Relaxed structures from a DFT study of Y on Mo's site at the 1/2⟨111⟩ edge dislocation in Mo (Im-3m)

They can include metastable forms and reference structures, such as a clean host or a free molecule. Learned potentials proposed many of the starting structures, and made any amorphous part.

The defect in the dipole's cell (Mo608Y), relaxed in PBEsol with the first 428 atoms held:
609
Lattice="39.4671 0 0 0.48 30.9928 -2.5555 0 0 7.6665" pbc="T T T"
Mo 0.737 15.525 -1.279
Mo 19.166 15.548 -1.276
Mo 3.352 15.666 -1.283
Mo 16.553 15.688 -1.271
Mo 5.978 15.79 -1.285
Mo 13.926 15.808 -1.269
Mo 8.623 15.868 -1.281
Mo 11.278 15.875 -1.274
Mo 0.596 20.058 -1.292
Mo 3.249 20.169 -1.292
Mo 16.651 20.191 -1.264
Mo 5.921 20.255 -1.288
Mo 8.605 20.305 -1.281
Mo 11.294 20.31 -1.274
Mo 13.979 20.27 -1.267
Mo 39.84 24.508 -1.276
Mo 3.116 24.606 -1.279
Mo 16.776 24.633 -1.279
Mo 5.853 24.684 -1.278
Mo 8.585 24.732 -1.278
Mo 11.314 24.739 -1.277
Mo 14.043 24.704 -1.277
Mo 36.798 28.696 -1.271
Mo 39.632 28.833 -1.274
Mo 19.711 28.874 -1.284
Mo 2.982 28.958 -1.275
Mo 16.897 29.002 -1.282
Mo 5.782 29.067 -1.276
Mo 8.563 29.141 -1.276
Mo 14.105 29.103 -1.283
Mo 11.332 29.156 -1.281
Mo 7.921 9.15 -0.061
Mo 0.536 0.027 -0.001
Mo 17.433 0.123 -0.001
Mo 3.369 0.162 -0.002
Mo 6.193 0.287 -0.003
Mo 14.602 0.259 -0.001
Mo 8.998 0.365 -0.001
Mo 11.792 0.355 -0.001
Mo 26 4.092 0.002
Mo 28.751 4.053 -0.001
Mo 31.499 4.063 -0.003
Mo 34.255 4.121 -0.004
Mo 23.237 4.174 0.003
Mo 37.024 4.211 -0.005
Mo 0.342 4.321 -0.009
Mo 20.457 4.281 0.006
Mo 3.151 4.448 -0.015
Mo 17.654 4.41 0.012
Mo 6.005 4.602 -0.018
Mo 14.806 4.567 0.015
Mo 11.882 4.737 0
Mo 8.942 4.756 -0.001
Mo 26.061 8.509 -0.007
Mo 28.769 8.474 -0.003
Mo 31.477 8.481 0.001
Mo 34.185 8.527 0.005
Mo 23.36 8.578 -0.009
Mo 36.887 8.604 0.007
Mo 20.668 8.673 -0.008
Mo 39.581 8.703 0.005
Mo 2.783 8.817 0
Mo 17.996 8.785 -0.003
Mo 15.368 8.926 0.015
Mo 5.402 8.957 -0.021
Mo 10.372 9.237 0.008
Mo 36.768 13.08 0.011
Mo 20.845 13.179 -0.012
Mo 39.395 13.207 0.009
Mo 2.541 13.349 0.006
Mo 18.233 13.32 -0.008
Mo 5.145 13.5 0.004
Mo 15.631 13.474 -0.004
Mo 7.76 13.626 0.002
Mo 13.021 13.609 -0.001
Mo 10.391 13.67 0
Mo 39.271 17.75 -0.011
Mo 2.426 17.883 -0.013
Mo 5.066 17.995 -0.012
Mo 15.719 17.981 0.014
Mo 7.724 18.072 -0.007
Mo 10.396 18.096 0.002
Mo 13.065 18.064 0.01
Mo 39.064 22.264 -0.007
Mo 2.286 22.367 -0.008
Mo 15.813 22.448 0.007
Mo 4.986 22.452 -0.007
Mo 7.693 22.509 -0.004
Mo 10.401 22.529 0.001
Mo 13.109 22.507 0.004
Mo 38.8 26.642 0.008
Mo 2.124 26.756 0.004
Mo 4.898 26.854 0.002
Mo 7.657 26.924 0.001
Mo 10.407 26.95 0
Mo 13.156 26.926 -0.003
Mo 15.914 26.857 -0.004
Mo 35.763 30.797 -0.001
Mo 21.696 30.924 -0.001
Mo 38.594 30.931 -0.001
Mo 12.836 9.119 0.058
Mo 4.847 6.682 1.25
Mo 7.726 6.818 1.226
Mo 30.587 1.847 1.276
Mo 25.041 1.926 1.281
Mo 33.362 1.905 1.274
Mo 22.242 2.038 1.281
Mo 36.157 2.006 1.274
Mo 38.969 2.127 1.272
Mo 19.421 2.17 1.283
Mo 2.33 2.26 1.269
Mo 16.58 2.319 1.285
Mo 5.179 2.408 1.269
Mo 8.033 2.543 1.271
Mo 13.721 2.477 1.281
Mo 10.875 2.571 1.279
Mo 25.12 6.316 1.276
Mo 27.85 6.268 1.276
Mo 30.578 6.262 1.276
Mo 33.309 6.298 1.277
Mo 22.385 6.396 1.278
Mo 36.044 6.367 1.277
Mo 19.643 6.496 1.283
Mo 38.785 6.46 1.275
Mo 2.066 6.567 1.267
Mo 16.886 6.612 1.296
Mo 14.068 6.742 1.31
Mo 11.056 6.852 1.3
Mo 27.882 10.699 1.27
Mo 30.571 10.69 1.277
Mo 33.258 10.725 1.284
Mo 22.534 10.842 1.262
Mo 25.2 10.752 1.264
Mo 35.934 10.801 1.29
Mo 38.594 10.906 1.29
Mo 1.764 11.03 1.288
Mo 19.887 10.957 1.265
Mo 17.268 11.093 1.27
Mo 4.369 11.178 1.281
Mo 14.681 11.264 1.281
Mo 6.945 11.353 1.271
Mo 12.107 11.42 1.286
Mo 9.524 11.462 1.274
Mo 38.463 15.43 1.279
Mo 1.608 15.573 1.275
Mo 17.425 15.642 1.284
Mo 4.225 15.71 1.271
Mo 6.857 15.822 1.271
Mo 14.804 15.772 1.287
Mo 9.509 15.879 1.276
Mo 12.163 15.86 1.284
Mo 1.477 20.097 1.264
Mo 4.138 20.201 1.263
Mo 14.872 20.248 1.29
Mo 6.814 20.276 1.27
Mo 9.502 20.311 1.276
Mo 12.19 20.302 1.284
Mo 1.288 24.542 1.279
Mo 4.029 24.635 1.277
Mo 6.765 24.704 1.276
Mo 9.495 24.739 1.278
Mo 12.223 24.732 1.278
Mo 14.953 24.684 1.278
Mo 37.745 28.743 1.284
Mo 1.106 28.876 1.282
Mo 3.917 28.997 1.28
Mo 17.833 28.961 1.272
Mo 6.712 29.097 1.28
Mo 12.255 29.145 1.275
Mo 15.033 29.074 1.272
Mo 9.486 29.154 1.278
Mo 37.95 4.246 2.55
Mo 1.275 4.361 2.545
Mo 4.096 4.495 2.539
Mo 6.971 4.659 2.537
Mo 26.964 8.493 2.55
Mo 21.564 8.639 2.547
Mo 24.26 8.552 2.547
Mo 6.254 9.014 2.521
Mo 8.748 9.203 2.507
Mo 21.718 13.135 2.542
Mo 19.102 13.271 2.546
Mo 0.676 17.796 2.544
Mo 3.303 17.923 2.542
Mo 5.95 18.025 2.544
Mo 0.491 22.3 2.548
Mo 3.185 22.398 2.547
Mo 5.887 22.475 2.549
Mo 1.48 0.072 2.554
Mo 18.378 0.075 2.554
Mo 4.312 0.206 2.554
Mo 15.544 0.216 2.554
Mo 7.13 0.321 2.553
Mo 12.727 0.331 2.556
Mo 9.93 0.373 2.554
Mo 24.16 4.143 2.558
Mo 26.917 4.074 2.557
Mo 29.666 4.051 2.554
Mo 32.417 4.078 2.552
Mo 35.176 4.148 2.552
Mo 21.386 4.243 2.561
Mo 18.592 4.365 2.566
Mo 15.761 4.51 2.57
Mo 12.871 4.684 2.567
Mo 9.923 4.78 2.555
Mo 29.671 8.472 2.554
Mo 32.38 8.492 2.558
Mo 35.087 8.55 2.561
Mo 37.787 8.635 2.562
Mo 1.008 8.739 2.56
Mo 18.882 8.746 2.551
Mo 3.665 8.86 2.552
Mo 16.235 8.876 2.562
Mo 13.665 9.045 2.599
Mo 11.18 9.222 2.593
Mo 35.006 13.008 2.566
Mo 37.646 13.12 2.566
Mo 0.801 13.253 2.564
Mo 3.409 13.399 2.561
Mo 16.498 13.422 2.551
Mo 6.015 13.547 2.559
Mo 13.892 13.569 2.553
Mo 8.635 13.652 2.557
Mo 11.269 13.661 2.556
Mo 16.6 17.945 2.569
Mo 13.952 18.041 2.567
Mo 8.614 18.086 2.55
Mo 11.287 18.092 2.56
Mo 16.712 22.421 2.562
Mo 8.596 22.52 2.553
Mo 11.304 22.526 2.557
Mo 14.012 22.491 2.56
Mo 39.732 26.682 2.562
Mo 3.05 26.791 2.558
Mo 16.837 26.826 2.55
Mo 5.819 26.882 2.557
Mo 8.574 26.938 2.556
Mo 11.323 26.948 2.554
Mo 14.074 26.907 2.552
Mo 36.706 30.841 2.555
Mo 39.539 30.976 2.555
Mo 28.742 1.844 3.833
Mo 25.969 1.896 3.836
Mo 31.511 1.86 3.83
Mo 34.292 1.935 3.829
Mo 23.177 1.997 3.836
Mo 37.092 2.045 3.829
Mo 20.364 2.124 3.837
Mo 0.443 2.17 3.827
Mo 3.277 2.308 3.824
Mo 17.53 2.267 3.84
Mo 14.674 2.425 3.839
Mo 6.132 2.458 3.825
Mo 8.98 2.568 3.826
Mo 11.822 2.555 3.837
Mo 26.031 6.296 3.831
Mo 28.759 6.262 3.831
Mo 31.488 6.269 3.831
Mo 34.22 6.318 3.832
Mo 23.297 6.366 3.832
Mo 36.957 6.397 3.832
Mo 0.233 6.494 3.828
Mo 20.558 6.461 3.835
Mo 2.987 6.605 3.816
Mo 17.809 6.572 3.845
Mo 5.788 6.724 3.801
Mo 8.73 6.847 3.791
Mo 26.093 10.73 3.821
Mo 28.778 10.691 3.827
Mo 31.467 10.697 3.834
Mo 34.152 10.747 3.842
Mo 23.421 10.809 3.817
Mo 36.823 10.834 3.845
Mo 20.767 10.916 3.819
Mo 39.476 10.945 3.845
Mo 18.138 11.045 3.824
Mo 2.636 11.076 3.842
Mo 5.231 11.236 3.833
Mo 15.54 11.203 3.832
Mo 7.805 11.399 3.826
Mo 12.967 11.376 3.841
Mo 10.387 11.468 3.835
Mo 39.334 15.478 3.833
Mo 2.48 15.62 3.828
Mo 18.296 15.595 3.837
Mo 15.679 15.732 3.841
Mo 5.101 15.752 3.825
Mo 7.739 15.848 3.828
Mo 13.045 15.837 3.841
Mo 10.394 15.881 3.835
Mo 39.184 20.016 3.82
Mo 2.362 20.134 3.819
Mo 5.028 20.23 3.821
Mo 15.762 20.221 3.846
Mo 7.709 20.293 3.827
Mo 10.398 20.313 3.834
Mo 13.085 20.288 3.841
Mo 38.925 24.473 3.838
Mo 2.202 24.575 3.833
Mo 4.942 24.661 3.832
Mo 7.675 24.72 3.832
Mo 10.405 24.741 3.833
Mo 13.133 24.72 3.833
Mo 15.864 24.66 3.832
Mo 38.689 28.789 3.839
Mo 2.045 28.918 3.836
Mo 18.771 28.919 3.827
Mo 4.851 29.034 3.835
Mo 15.964 29.04 3.828
Mo 7.638 29.122 3.835
Mo 13.179 29.128 3.829
Mo 10.409 29.159 3.832
Mo 15.018 6.695 3.86
Mo 12.106 6.833 3.881
Mo 19.324 0.027 5.11
Mo 2.425 0.117 5.11
Mo 5.254 0.248 5.109
Mo 16.488 0.17 5.109
Mo 8.065 0.348 5.109
Mo 13.663 0.298 5.111
Mo 10.86 0.369 5.109
Mo 25.081 4.116 5.113
Mo 27.834 4.061 5.111
Mo 30.582 4.054 5.108
Mo 33.335 4.097 5.107
Mo 22.313 4.207 5.115
Mo 36.099 4.179 5.106
Mo 19.526 4.322 5.119
Mo 38.878 4.283 5.103
Mo 2.211 4.403 5.099
Mo 5.047 4.546 5.093
Mo 16.71 4.458 5.126
Mo 13.843 4.626 5.127
Mo 7.948 4.712 5.099
Mo 10.895 4.772 5.108
Mo 25.16 8.528 5.103
Mo 27.866 8.482 5.106
Mo 30.574 8.474 5.11
Mo 33.283 8.508 5.114
Mo 22.462 8.607 5.102
Mo 35.988 8.576 5.117
Mo 19.774 8.708 5.104
Mo 38.685 8.668 5.117
Mo 1.898 8.776 5.114
Mo 17.114 8.829 5.112
Mo 4.54 8.907 5.101
Mo 14.512 8.981 5.139
Mo 7.095 9.082 5.061
Mo 9.574 9.234 5.087
Mo 35.888 13.042 5.121
Mo 19.972 13.224 5.099
Mo 38.521 13.163 5.121
Mo 1.672 13.3 5.119
Mo 4.277 13.45 5.115
Mo 17.365 13.37 5.104
Mo 14.762 13.523 5.107
Mo 6.886 13.59 5.114
Mo 12.146 13.64 5.111
Mo 9.513 13.667 5.112
Mo 38.4 17.703 5.101
Mo 1.55 17.84 5.099
Mo 17.478 17.906 5.124
Mo 4.184 17.96 5.098
Mo 14.837 18.013 5.123
Mo 6.836 18.051 5.101
Mo 9.504 18.094 5.109
Mo 12.177 18.081 5.118
Mo 1.388 22.334 5.103
Mo 4.085 22.426 5.103
Mo 6.79 22.494 5.105
Mo 9.499 22.527 5.11
Mo 12.207 22.519 5.113
Mo 14.913 22.471 5.117
Mo 1.196 26.72 5.116
Mo 3.974 26.824 5.113
Mo 17.761 26.792 5.105
Mo 6.739 26.905 5.112
Mo 9.491 26.947 5.111
Mo 12.239 26.94 5.108
Mo 14.993 26.884 5.107
Mo 34.821 30.755 5.111
Mo 37.65 30.886 5.111
Mo 20.75 30.972 5.11
Mo 12.011 9.179 5.168
Mo 6.746 6.771 6.35
Mo 29.665 1.842 6.388
Mo 26.895 1.872 6.391
Mo 32.435 1.88 6.385
Mo 24.11 1.959 6.391
Mo 35.223 1.969 6.385
Mo 21.304 2.08 6.392
Mo 38.03 2.085 6.383
Mo 1.385 2.214 6.382
Mo 18.477 2.218 6.394
Mo 4.227 2.357 6.38
Mo 15.628 2.372 6.396
Mo 7.084 2.505 6.384
Mo 12.77 2.521 6.391
Mo 9.927 2.575 6.386
Mo 24.209 6.34 6.387
Mo 26.94 6.28 6.386
Mo 29.668 6.26 6.387
Mo 32.398 6.281 6.387
Mo 35.132 6.341 6.387
Mo 21.472 6.427 6.389
Mo 37.871 6.428 6.387
Mo 1.149 6.53 6.381
Mo 18.727 6.533 6.397
Mo 3.913 6.644 6.367
Mo 15.956 6.653 6.412
Mo 13.098 6.794 6.433
Mo 9.837 6.851 6.375
Mo 26.987 10.712 6.378
Mo 29.674 10.688 6.385
Mo 32.363 10.709 6.392
Mo 24.31 10.779 6.374
Mo 35.044 10.772 6.399
Mo 21.649 10.878 6.373
Mo 37.71 10.868 6.401
Mo 0.888 10.987 6.401
Mo 19.011 11 6.377
Mo 3.505 11.125 6.396
Mo 16.403 11.146 6.383
Mo 6.089 11.297 6.385
Mo 13.826 11.325 6.396
Mo 8.665 11.438 6.381
Mo 11.248 11.452 6.396
Mo 37.592 15.383 6.391
Mo 29.701 19.529 -1.284
Mo 27.12 19.615 -1.269
Mo 32.298 19.564 -1.272
Mo 34.865 19.744 -1.283
Mo 24.544 19.801 -1.268
Mo 37.449 19.919 -1.288
Mo 21.939 19.952 -1.267
Mo 19.306 20.08 -1.263
Mo 31.15 24.14 -1.282
Mo 25.029 24.309 -1.298
Mo 34.259 24.264 -1.252
Mo 22.255 24.426 -1.288
Mo 37.082 24.401 -1.262
Mo 19.51 24.536 -1.278
Mo 31.09 28.439 -1.279
Mo 28.24 28.469 -1.282
Mo 33.938 28.536 -1.275
Mo 25.377 28.599 -1.279
Mo 22.529 28.739 -1.284
Mo 27.884 24.336 -1.191
Mo 28.783 12.906 -0.008
Mo 31.457 12.912 0.003
Mo 26.12 12.961 -0.012
Mo 34.123 12.97 0.009
Mo 23.472 13.053 -0.015
Mo 28.814 17.332 0.002
Mo 31.442 17.335 0
Mo 26.191 17.446 -0.006
Mo 34.068 17.434 -0.005
Mo 23.581 17.581 0.003
Mo 36.67 17.594 -0.007
Mo 20.973 17.728 0.009
Mo 18.354 17.862 0.012
Mo 28.948 21.838 -0.006
Mo 31.377 21.759 0.022
Mo 26.428 21.97 -0.002
Mo 33.856 21.962 0.035
Mo 23.836 22.125 0.008
Mo 36.423 22.137 0.004
Mo 21.19 22.25 0.003
Mo 18.504 22.356 0.009
Mo 30.14 26.249 0.002
Mo 33.07 26.318 0.001
Mo 27.156 26.377 -0.001
Mo 24.282 26.506 -0.017
Mo 35.967 26.5 0.011
Mo 21.468 26.636 -0.009
Mo 18.684 26.756 -0.006
Mo 30.145 30.634 -0.002
Mo 27.343 30.684 -0.003
Mo 32.945 30.678 -0.001
Mo 24.518 30.796 -0.001
Mo 27.82 1.859 1.279
Mo 27.908 15.147 1.27
Mo 30.566 15.111 1.276
Mo 25.268 15.227 1.268
Mo 33.216 15.171 1.284
Mo 35.85 15.284 1.284
Mo 22.649 15.359 1.271
Mo 20.037 15.499 1.277
Mo 30.575 19.519 1.265
Mo 27.984 19.584 1.268
Mo 33.156 19.622 1.278
Mo 25.396 19.737 1.285
Mo 35.72 19.808 1.271
Mo 22.809 19.907 1.288
Mo 20.186 20.04 1.29
Mo 38.316 19.97 1.265
Mo 17.539 20.155 1.292
Mo 28.951 24.207 1.28
Mo 32.297 24.171 1.3
Mo 25.946 24.289 1.251
Mo 35.215 24.315 1.299
Mo 23.168 24.389 1.264
Mo 38.005 24.438 1.286
Mo 20.421 24.499 1.275
Mo 17.686 24.602 1.277
Mo 29.19 28.448 1.274
Mo 32.038 28.464 1.28
Mo 26.324 28.565 1.284
Mo 34.887 28.582 1.28
Mo 23.472 28.694 1.27
Mo 20.644 28.831 1.271
Mo 27.006 12.935 2.545
Mo 24.353 13.021 2.541
Mo 27.054 17.389 2.55
Mo 34.938 17.485 2.549
Mo 37.537 17.646 2.547
Mo 29.767 21.769 2.476
Mo 27.245 21.914 2.454
Mo 24.707 22.079 2.549
Mo 37.302 22.184 2.549
Mo 31.122 26.253 2.547
Mo 25.227 26.47 2.534
Mo 22.401 26.595 2.544
Mo 19.61 26.716 2.549
Mo 29.674 12.904 2.551
Mo 32.349 12.924 2.562
Mo 29.683 17.33 2.559
Mo 32.32 17.359 2.552
Mo 24.451 17.532 2.555
Mo 21.842 17.677 2.562
Mo 19.229 17.819 2.567
Mo 32.205 21.825 2.587
Mo 34.701 22.031 2.578
Mo 22.075 22.211 2.562
Mo 19.403 22.322 2.562
Mo 28.148 26.317 2.56
Mo 34.049 26.381 2.565
Mo 36.916 26.552 2.566
Mo 31.079 30.639 2.554
Mo 25.463 30.75 2.553
Mo 28.281 30.658 2.556
Mo 33.882 30.712 2.556
Mo 22.633 30.883 2.555
Mo 28.793 15.125 3.828
Mo 31.447 15.127 3.834
Mo 26.147 15.195 3.823
Mo 34.097 15.202 3.839
Mo 23.519 15.312 3.826
Mo 36.723 15.331 3.838
Mo 20.907 15.453 3.831
Mo 28.856 19.526 3.802
Mo 31.436 19.537 3.824
Mo 26.267 19.688 3.832
Mo 34.01 19.679 3.832
Mo 23.671 19.843 3.837
Mo 36.583 19.867 3.822
Mo 21.065 20 3.848
Mo 18.421 20.118 3.846
Mo 30.138 24.194 3.769
Mo 26.884 24.292 3.753
Mo 24.088 24.359 3.812
Mo 36.155 24.361 3.85
Mo 21.337 24.46 3.831
Mo 18.596 24.57 3.831
Mo 30.142 28.435 3.832
Mo 27.283 28.509 3.833
Mo 32.988 28.491 3.837
Mo 24.42 28.647 3.83
Mo 35.841 28.638 3.839
Mo 21.587 28.785 3.826
Mo 33.296 24.214 3.868
Y 28.163 22.009 5.045
Mo 27.894 12.919 5.102
Mo 30.566 12.903 5.11
Mo 33.235 12.947 5.119
Mo 25.235 12.988 5.098
Mo 22.596 13.097 5.096
Mo 30.57 17.319 5.112
Mo 27.932 17.359 5.111
Mo 33.196 17.392 5.107
Mo 25.314 17.476 5.108
Mo 35.804 17.539 5.104
Mo 22.713 17.631 5.117
Mo 20.101 17.773 5.121
Mo 30.676 21.707 5.081
Mo 25.503 22.009 5.085
Mo 35.578 22.087 5.12
Mo 22.965 22.165 5.115
Mo 38.18 22.226 5.105
Mo 20.289 22.287 5.119
Mo 17.612 22.389 5.118
Mo 29.144 26.266 5.103
Mo 32.096 26.276 5.118
Mo 26.179 26.42 5.09
Mo 35.012 26.442 5.123
Mo 23.341 26.552 5.098
Mo 37.859 26.598 5.121
Mo 20.538 26.676 5.103
Mo 29.214 30.64 5.109
Mo 26.404 30.714 5.111
Mo 32.011 30.653 5.11
Mo 23.577 30.838 5.109
Mo 33.052 21.885 5.16
Mo 29.679 15.116 6.385
Mo 32.335 15.142 6.392
Mo 27.028 15.166 6.379
Mo 34.975 15.241 6.396
Mo 24.397 15.275 6.381
Mo 21.777 15.404 6.386
